Relaxed point defects in In2Al4O9 (P-3c1)

Each is one defect in a periodic cell, named by the atoms that it adds and removes. Nearby atoms may have rearranged, and its site needn't be the most stable one. Unless it was free, the lattice is the bulk crystal's, which may come from another functional.

One interstitial Co atom (Al24CoIn12O54, net moment 2 μB), relaxed in r2SCAN with the lattice free:
91
Lattice="0 0.0001 -13.8198 7.5312 4.3482 -13.8198 7.5312 -4.3482 13.8197" pbc="T T T"
In 7.508 4.27 -25.747
O 8.586 2.805 -21.787
O 6.66 2.655 -19.613
Al 7.511 1.447 -18.121
O 5.853 1.466 -17.25
O 10.896 1.457 -17.231
O 8.369 2.892 -17.231
O 4.179 1.709 -14.907
O 9.2 1.707 -14.872
O 6.485 2.767 -14.907
Al 12.557 1.437 -14.041
Al 7.522 1.464 -14.041
O 8.16 -0.073 -12.725
O 3 0.147 -12.666
O 13.115 0.136 -12.736
O 6.116 1.63 -12.736
O 11.182 1.689 -12.666
O 8.427 2.528 -12.666
In 10.133 0.022 -11.928
In 4.968 0.071 -11.928
Al 2.59 1.382 -11.172
Al 12.458 1.427 -11.172
Al 7.562 1.554 -11.172
O 6.757 0.014 -10.573
O 1.675 0.005 -10.322
O 11.7 -0.016 -10.325
O 4.218 1.447 -10.325
O 9.212 1.451 -10.322
O 6.692 2.932 -10.325
Co 7.537 -1.444 -9.106
In 5.117 -0.068 -8.828
In 9.938 -0.037 -8.828
O 11.091 -1.599 -8.001
O 3.16 -0.13 -7.967
O 13.156 -0.097 -8.001
O 5.893 1.711 -8.001
O 10.863 1.688 -7.967
O 5.991 -1.565 -7.701
O 8.205 -0.046 -7.701
Al 2.561 1.422 -7.043
Al 12.506 1.431 -7.043
Al 7.542 1.51 -7.043
Al 2.516 -1.444 -6.651
Al 12.557 -1.444 -6.684
Al 7.537 -1.444 -6.539
O 11.956 0.094 -5.794
O 3.994 1.613 -5.794
O 4.123 -1.766 -5.721
O 9.218 -1.717 -5.654
O 1.99 0.108 -5.721
O 6.932 0.148 -5.654
O 8.965 1.673 -5.721
In 0.045 -0.016 -4.976
In 4.988 -0.019 -4.976
In 10.046 0.05 -4.976
Al 5.046 -2.912 -4.301
Al 10.053 -2.868 -4.301
O 8.376 -2.912 -3.442
O 5.846 -1.437 -3.442
O 10.898 -1.442 -3.43
O 3.344 0.015 -3.412
O 8.388 0.016 -3.442
O 13.389 -0.009 -3.43
Al 7.537 -1.444 -2.75
Al 2.516 -1.444 -2.589
Al 12.557 -1.444 -2.595
In 5.026 0.007 -1.951
In 10.049 0.004 -1.951
O 6.624 -2.622 -1.163
O 9.013 -1.645 -1.163
O 6.973 -0.065 -1.163
O 3.976 -1.58 -1.052
O 1.903 -0.113 -1.052
O 11.946 -0.113 -1.087
Al 10.063 -2.886 -0.221
Al 7.537 -1.444 -0.102
Al 2.516 -1.444 0.212
Al 12.557 -1.444 0.184
O 8.412 -2.67 1.095
O 10.909 -1.752 1.083
O 6.038 -1.59 1.095
Al 7.537 -1.444 2.355
O 6.664 -2.849 3.247
O 9.189 -1.498 3.247
O 4.191 -1.441 3.498
Al 2.516 -1.444 4.44
Al 12.557 -1.444 4.41
In 7.555 -4.228 4.991
O 8.414 -2.722 6.119
O 6.46 -2.764 8.166
In 7.535 -4.344 11.868
